Relaxed structures from a DFT study of the reaction Si2H6* → 2 SiH3* on Mo(110) precovered with 10.7 O per nm²

They can include metastable forms and reference structures, such as a clean host or a free molecule. Learned potentials proposed many of the starting structures, and made any amorphous part.

A slab (Mo64O12), relaxed in rev-vdW-DF2 with the first 32 atoms held:
76
Lattice="10.9074 0 0 -3.6358 10.2836 0 0 0 22.5" pbc="T T F"
Mo 0 0 6
Mo 2.727 0 6
Mo 5.454 0 6
Mo 8.181 0 6
Mo -0.909 2.571 6
Mo 1.818 2.571 6
Mo 4.545 2.571 6
Mo 7.272 2.571 6
Mo -1.818 5.142 6
Mo 0.909 5.142 6
Mo 3.636 5.142 6
Mo 6.363 5.142 6
Mo -2.727 7.713 6
Mo 0 7.713 6
Mo 2.727 7.713 6
Mo 5.454 7.713 6
Mo 0.909 1.285 8.226
Mo 3.636 1.285 8.226
Mo 6.363 1.285 8.226
Mo 9.089 1.285 8.226
Mo 0 3.856 8.226
Mo 2.727 3.856 8.226
Mo 5.454 3.856 8.226
Mo 8.181 3.856 8.226
Mo -0.909 6.427 8.226
Mo 1.818 6.427 8.226
Mo 4.545 6.427 8.226
Mo 7.272 6.427 8.226
Mo -1.818 8.998 8.226
Mo 0.909 8.998 8.226
Mo 3.636 8.998 8.226
Mo 6.363 8.998 8.226
Mo 9.989 2.53 10.445
Mo 1.826 2.56 10.448
Mo 0.947 5.095 10.446
Mo -3.592 10.256 10.448
Mo -0.876 10.267 10.403
Mo 7.283 2.549 10.486
Mo 4.543 2.577 10.47
Mo -1.779 5.116 10.491
Mo 3.621 5.143 10.538
Mo 6.377 5.145 10.485
Mo -2.665 7.69 10.474
Mo 0.043 7.691 10.454
Mo 2.738 7.716 10.475
Mo 5.491 7.712 10.484
Mo 1.812 10.277 10.488
Mo 4.556 10.278 10.474
Mo 1.021 1.142 12.542
Mo 3.623 1.401 12.641
Mo -0.726 6.24 12.609
Mo 9.184 1.105 12.728
Mo 6.433 1.285 12.732
Mo -0.006 3.473 12.655
Mo 8.226 3.749 12.743
Mo 5.536 3.882 12.691
Mo 7.392 6.306 12.731
Mo 1.922 6.674 12.746
Mo -1.762 8.88 12.658
Mo 6.462 8.898 12.671
Mo 3.731 9.023 12.727
Mo 0.899 9.134 12.679
Mo 4.658 6.458 12.75
Mo 2.533 4.078 12.914
O 0.836 5.087 13.63
O 3.953 3.068 13.78
O 7.76 0.357 13.941
O 4.907 0.487 13.86
O 9.54 2.723 13.925
O 6.791 2.911 13.917
O 8.791 5.399 13.851
O 5.947 5.493 13.928
O 7.836 7.984 13.865
O 5.082 8.124 13.909
O 2.22 8.263 13.932
O 3.238 5.715 13.961
